Relaxed crystal structures

Ni2MnSb (Fm-3m), relaxed in r2SCAN+rVV10:
{"group": "Fm-3m", "cell": {"a": 6.005}, "sites": [["Sb", "4a", 0, 0, 0], ["Mn", "4b", 0.5, 0.5, 0.5], ["Ni", "8c", 0.25, 0.25, 0.25]]}

Mn5Ni4Be2Sb (P4/mmm), relaxed in r2SCAN+rVV10:
{"group": "P4/mmm", "cell": {"a": 3.826, "c": 10.196}, "sites": [["Be", "2f", 0, 0.5, 0], ["Ni", "2g", 0, 0, 0.1235], ["Ni", "2h", 0.5, 0.5, 0.1239], ["Mn", "4i", 0, 0.5, 0.2844], ["Sb", "1b", 0, 0, 0.5], ["Mn", "1d", 0.5, 0.5, 0.5]]}

Mn2C6SbBr (P3m1), relaxed in r2SCAN+rVV10:
{"group": "P3m1", "cell": {"a": 4.256, "c": 10.728}, "sites": [["C", "6e", 0.3333, 0, 0], ["Sb", "1b", "1/3", "2/3", 0.3342], ["Mn", "1c", "2/3", "1/3", 0.427], ["Mn", "1b", "1/3", "2/3", 0.5792], ["Br", "1c", "2/3", "1/3", 0.687]]}

NaMnC4Sb (Cmcm), relaxed in r2SCAN+rVV10:
{"group": "Cmcm", "cell": {"a": 4.272, "b": 21.631, "c": 4.852}, "sites": [["C", "8g", 0.3339, 0.0007, 0.25], ["C", "8e", 0.1666, 0, 0], ["Na", "4c", 0, 0.1306, 0.25], ["Sb", "4c", 0, 0.3246, 0.25], ["Mn", "4c", 0, 0.7457, 0.25]]}

Mn5Cu8Sb (Cmmm), relaxed in r2SCAN+rVV10:
{"group": "Cmmm", "cell": {"a": 4.006, "b": 23.358, "c": 3.999}, "sites": [["Sb", "2a", 0, 0, 0], ["Mn", "2c", 0.5, 0, 0.5], ["Mn", "4i", 0, 0.41, 0], ["Mn", "4j", 0, 0.0899, 0.5], ["Cu", "4i", 0, 0.1589, 0], ["Cu", "4j", 0, 0.3415, 0.5], ["Cu", "4i", 0, 0.2799, 0], ["Cu", "4j", 0, 0.2198, 0.5]]}
